Relaxed crystal structures

Li2MnFeO4 (C2/c), relaxed in r2SCAN+U:
{"group": "C2/c", "cell": {"a": 8.187, "b": 8.17, "c": 5.972, "beta": 132.77}, "sites": [["Li", "4a", 0, 0, 0], ["Li", "4c", 0.25, 0.25, 0], ["Mn", "4d", 0.25, 0.25, 0.5], ["Fe", "4b", 0, 0.5, 0], ["O", "8f", 0.0217, 0.2554, 0.5138], ["O", "8f", 0.2338, 0.4884, 0.4732]]}

Li2MnSiO4 (Pc), relaxed in r2SCAN+U:
{"group": "Pn", "cell": {"a": 6.267, "b": 5.44, "c": 4.993, "beta": 90.13}, "sites": [["Li", "2a", 0.75, 0.3169, 0.99], ["Li", "2a", 0.4976, 0.8479, 0.9895], ["Mn", "2a", 0.2432, 0.3354, 0.988], ["Si", "2a", -0.0015, 0.8306, -0.0044], ["O", "2a", 0.2147, 0.6959, 0.8824], ["O", "2a", 0.7837, 0.6791, 0.9004], ["O", "2a", 0.9916, 0.1134, 0.8849], ["O", "2a", 0.5045, 0.1722, 0.8231]]}

Li2MnSiO4 (P21), relaxed in r2SCAN+U:
{"group": "P2_1", "cell": {"a": 5.417, "b": 5.003, "c": 6.31, "beta": 89.25}, "sites": [["Li", "2a", 0.3348, 0.99, 0.4986], ["Li", "2a", 0.8464, 0.9914, 0.2763], ["Mn", "2a", 0.318, 0.9894, -0.0078], ["Si", "2a", 0.8278, 0.9957, 0.7368], ["O", "2a", 0.6916, 0.9014, 0.9657], ["O", "2a", 0.6782, 0.8821, 0.5372], ["O", "2a", 0.1119, 0.8839, 0.7406], ["O", "2a", 0.1718, 0.823, 0.2572]]}

Li2MnSiO4 (P1), relaxed in r2SCAN+U:
{"group": "P1", "cell": {"a": 6.312, "b": 5.4, "c": 4.972, "alpha": 89.95, "beta": 90.06, "gamma": 89.77}, "sites": [["Li", "1a", 0.76, 0.325, 0.99], ["Li", "1a", -0.0123, 0.1446, 0.4838], ["Li", "1a", 0.2476, 0.6776, 0.4838], ["Li", "1a", 0.7643, 0.6568, 0.4828], ["Mn", "1a", 0.5124, 0.824, 0.9866], ["Mn", "1a", 0.2406, 0.3253, 0.9887], ["Si", "1a", -0.002, 0.8254, 0.9973], ["Si", "1a", 0.5096, 0.1746, 0.488], ["O", "1a", 0.2172, 0.6899, 0.88], ["O", "1a", 0.7947, 0.6716, 0.88], ["O", "1a", 0.9937, 0.1094, 0.8823], ["O", "1a", 0.5101, 0.1775, 0.8227], ["O", "1a", 0.2885, 0.3159, 0.3977], ["O", "1a", 0.7175, 0.3135, 0.3766], ["O", "1a", 0.5034, 0.8812, 0.3976], ["O", "1a", 0.0037, 0.8179, 0.3206]]}

Na2MnSiO4 (Pc), relaxed in r2SCAN+U:
{"group": "Pn", "cell": {"a": 6.971, "b": 5.634, "c": 5.327, "beta": 90.25}, "sites": [["Na", "2a", 0.75, 0.3188, 0], ["Na", "2a", 0.4946, 0.8356, -0.0039], ["Mn", "2a", 0.2419, 0.3183, 0.0067], ["Si", "2a", -0.0037, 0.8158, 0.0121], ["O", "2a", 0.1892, 0.669, 0.9268], ["O", "2a", 0.8023, 0.7042, 0.8832], ["O", "2a", 0.017, 0.0956, 0.9304], ["O", "2a", 0.4756, 0.2037, 0.8174]]}

Li2MnSiO4 (Cm), relaxed in r2SCAN+U:
{"group": "Cm", "cell": {"a": 10.922, "b": 6.223, "c": 4.994, "beta": 90.16}, "sites": [["Li", "2a", 0.833, 0, 0.99], ["Li", "2a", 0.1827, 0, 0.4814], ["Li", "4b", 0.9112, 0.2557, 0.4821], ["Mn", "4b", 0.084, 0.2458, 0.9865], ["Si", "2a", 0.3398, 0, -0.0035], ["Si", "2a", 0.6748, 0, 0.4866], ["O", "2a", 0.6737, 0, 0.8193], ["O", "2a", 0.197, 0, 0.877], ["O", "4b", 0.4066, 0.2177, 0.8807], ["O", "2a", 0.3374, 0, 0.3174], ["O", "2a", 0.814, 0, 0.3792], ["O", "4b", 0.5989, 0.218, 0.3951]]}

Li2MnSiO4 (Pm), relaxed in r2SCAN+U:
{"group": "Pm", "cell": {"a": 5.463, "b": 6.272, "c": 4.986, "beta": 89.91}, "sites": [["Li", "1b", 0.84, 0.5, 0.99], ["Li", "1a", 0.1404, 0, 0.4837], ["Li", "2c", 0.6848, 0.2531, 0.4822], ["Mn", "2c", 0.3382, 0.2451, 0.9886], ["Si", "1a", 0.8249, 0, 0.997], ["Si", "1b", 0.1628, 0.5, 0.4875], ["O", "2c", 0.6926, 0.2159, 0.8796], ["O", "1a", 0.1105, 0, 0.8816], ["O", "1b", 0.1658, 0.5, 0.821], ["O", "2c", 0.315, 0.2845, 0.397], ["O", "1b", 0.8855, 0.5, 0.379], ["O", "1a", 0.8224, 0, 0.3198]]}
